Relaxed crystal structures

Ba2Cu2US5 (C2/m), relaxed in r2SCAN:
{"group": "C2/m", "cell": {"a": 13.634, "b": 4.087, "c": 9.367, "beta": 115.98}, "sites": [["Ba", "4i", 0.1765, 0, 0.6991], ["Cu", "4i", 0.4473, 0, 0.7021], ["U", "2a", 0, 0, 0], ["S", "2d", 0, 0.5, 0.5], ["S", "4i", 0.1434, 0, 0.3071], ["S", "4i", 0.3889, 0, 0.0654]]}

Cu3S2 (F-43m), relaxed in r2SCAN:
{"group": "F-43m", "cell": {"a": 10.823}, "sites": [["Cu", "16e", 0.1193, 0.1193, 0.1193], ["Cu", "16e", 0.838, 0.838, 0.838], ["Cu", "16e", 0.3815, 0.3815, 0.3815], ["S", "4a", 0, 0, 0], ["S", "4b", 0.5, 0.5, 0.5], ["S", "24g", 1.0066, 0.25, 0.25]]}

Cu11S8 (R3m), relaxed in r2SCAN:
{"group": "R3m", "cell": {"a": 7.517, "c": 18.58}, "sites": [["Cu", "3a", 0, 0, 0.121], ["Cu", "9b", 0.1754, -0.1754, 1.0045], ["Cu", "3a", 0, 0, 0.8646], ["Cu", "9b", -0.2131, 0.2131, 0.0296], ["Cu", "9b", -0.155, 0.155, 0.5088], ["S", "3a", 0, 0, -0.0134], ["S", "3a", 0, 0, 0.4599], ["S", "9b", -0.1728, 0.1728, 0.147], ["S", "9b", 0.168, -0.168, 0.2992]]}

Cu3S2 (Im-3), relaxed in r2SCAN:
{"group": "Im-3", "cell": {"a": 8.522}, "sites": [["Cu", "24g", 0, 0.1508, 0.2809], ["S", "2a", 0, 0, 0], ["S", "6b", 0, 0.5, 0.5], ["S", "8c", 0.25, 0.25, 0.25]]}

Ba2Cu8S7 (I-4m2), relaxed in r2SCAN:
{"group": "I-4m2", "cell": {"a": 3.853, "c": 40.855}, "sites": [["Ba", "4e", 0, 0, 0.328], ["Cu", "4f", 0, 0.5, 0.028], ["Cu", "4f", 0, 0.5, 0.0958], ["Cu", "4f", 0, 0.5, 0.908], ["Cu", "2c", 0, 0.5, 0.25], ["Cu", "2d", 0, 0.5, 0.75], ["S", "2a", 0, 0, 0], ["S", "4e", 0, 0, 0.4391], ["S", "4e", 0, 0, 0.1284], ["S", "4e", 0, 0, 0.2156]]}

Cu3S2 (P-1), relaxed in r2SCAN:
{"group": "P-1", "cell": {"a": 7.406, "b": 6.799, "c": 6.855, "alpha": 84.22, "beta": 117.89, "gamma": 87.12}, "sites": [["Cu", "2i", 0.1368, 0.0115, 0.375], ["Cu", "2i", 0.9389, 0.5759, 0.2897], ["Cu", "2i", 0.2408, 0.2263, 0.112], ["Cu", "2i", 0.7616, 0.2771, 0.0048], ["Cu", "2i", 0.5192, 0.6667, 0.4077], ["Cu", "2i", 0.3875, 0.9241, 0.7792], ["S", "1a", 0, 0, 0], ["S", "1f", 0.5, 0, 0.5], ["S", "2i", 0.6175, 0.7545, 0.1293], ["S", "2i", 0.2288, 0.5041, 0.261], ["S", "2i", 0.0967, 0.7574, 0.6118]]}

Cu6S5 (P-3m1), relaxed in r2SCAN:
{"group": "P-3m1", "cell": {"a": 3.863, "c": 13.765}, "sites": [["Cu", "2d", "1/3", "2/3", 0.0606], ["Cu", "2c", 0, 0, 0.1949], ["Cu", "2d", "1/3", "2/3", 0.4035], ["S", "1a", 0, 0, 0], ["S", "2d", "1/3", "2/3", 0.2267], ["S", "2d", "2/3", "1/3", 0.4193]]}
